Relaxed structures from a DFT study of these cases:
- perovskite BaTiO3 with 3 Ca for Ba in 8 formula units; one quasi-random cell, stress-free
- perovskite CaTiO3; stress-free

They can include metastable forms, forms that only their symmetry keeps from distorting, and reference structures, such as a clean host or a free molecule. Many lattices were held, and may come from another functional. Learned potentials proposed many of the starting structures, and made any amorphous part.

A crystal, started in the perovskite structure (Ba5Ca3Ti8O24), relaxed in PBEsol with the lattice free:
{"group": "Pmm2", "cell": {"a": 7.789, "b": 7.792, "c": 8.112}, "sites": [["Ba", "1a", 0, 0, 0.0064], ["Ba", "1a", 0, 0, 0.5073], ["Ba", "1b", 0, 0.5, 0.0031], ["Ba", "1b", 0, 0.5, 0.5102], ["Ba", "1c", 0.5, 0, 0.5073], ["Ca", "1c", 0.5, 0, 0.0462], ["Ca", "1d", 0.5, 0.5, 0.0428], ["Ca", "1d", 0.5, 0.5, 0.5549], ["O", "2e", 0.2527, 0, 0.7422], ["O", "2e", 0.2567, 0, 0.2431], ["O", "2f", 0.2567, 0.5, 0.7457], ["O", "2f", 0.2602, 0.5, 0.2294], ["O", "2g", 0, 0.2509, 0.7496], ["O", "2g", 0, 0.2524, 0.2442], ["O", "2h", 0.5, 0.247, 0.2307], ["O", "2h", 0.5, 0.2569, 0.7338], ["O", "4i", 0.2582, 0.2603, 0.4871], ["O", "4i", 0.2639, 0.2462, 0.9912], ["Ti", "4i", 0.2541, 0.2535, 0.2629], ["Ti", "4i", 0.2564, 0.2495, 0.7685]]}

A crystal, started in the perovskite structure (Ba5Ca3Ti8O24), relaxed in r2SCAN+rVV10 with the lattice free:
{"group": "Pmm2", "cell": {"a": 7.811, "b": 7.815, "c": 8.1}, "sites": [["Ba", "1a", 0, 0, 0.0061], ["Ba", "1a", 0, 0, 0.5063], ["Ba", "1b", 0, 0.5, 0.003], ["Ba", "1b", 0, 0.5, 0.5088], ["Ba", "1c", 0.5, 0, 0.5062], ["Ca", "1c", 0.5, 0, 0.0399], ["Ca", "1d", 0.5, 0.5, 0.0354], ["Ca", "1d", 0.5, 0.5, 0.5478], ["O", "2e", 0.2548, 0, 0.745], ["O", "2e", 0.2561, 0, 0.2434], ["O", "2f", 0.2571, 0.5, 0.7472], ["O", "2f", 0.2624, 0.5, 0.2316], ["O", "2g", 0, 0.2503, 0.7502], ["O", "2g", 0, 0.2532, 0.2452], ["O", "2h", 0.5, 0.2461, 0.232], ["O", "2h", 0.5, 0.2583, 0.736], ["O", "4i", 0.2593, 0.2606, 0.4878], ["O", "4i", 0.265, 0.2473, 0.9917], ["Ti", "4i", 0.2551, 0.2536, 0.2624], ["Ti", "4i", 0.2569, 0.25, 0.7681]]}

A crystal, started in the perovskite structure (Ba5Ca3Ti8O24), relaxed in LDA with the lattice free:
{"group": "Pmm2", "cell": {"a": 7.737, "b": 7.744, "c": 7.952}, "sites": [["Ba", "1a", 0, 0, 0.0049], ["Ba", "1a", 0, 0, 0.5055], ["Ba", "1b", 0, 0.5, 0.0022], ["Ba", "1b", 0, 0.5, 0.5077], ["Ba", "1c", 0.5, 0, 0.5062], ["Ca", "1c", 0.5, 0, 0.0413], ["Ca", "1d", 0.5, 0.5, 0.0385], ["Ca", "1d", 0.5, 0.5, 0.5514], ["O", "2e", 0.2542, 0, 0.7446], ["O", "2e", 0.2563, 0, 0.2431], ["O", "2f", 0.2566, 0.5, 0.7461], ["O", "2f", 0.2624, 0.5, 0.232], ["O", "2g", 0, 0.2504, 0.7491], ["O", "2g", 0, 0.253, 0.2452], ["O", "2h", 0.5, 0.2455, 0.2311], ["O", "2h", 0.5, 0.2585, 0.7362], ["O", "4i", 0.2584, 0.2594, 0.4907], ["O", "4i", 0.2628, 0.2475, 0.9938], ["Ti", "4i", 0.2545, 0.2532, 0.2607], ["Ti", "4i", 0.2561, 0.25, 0.7656]]}
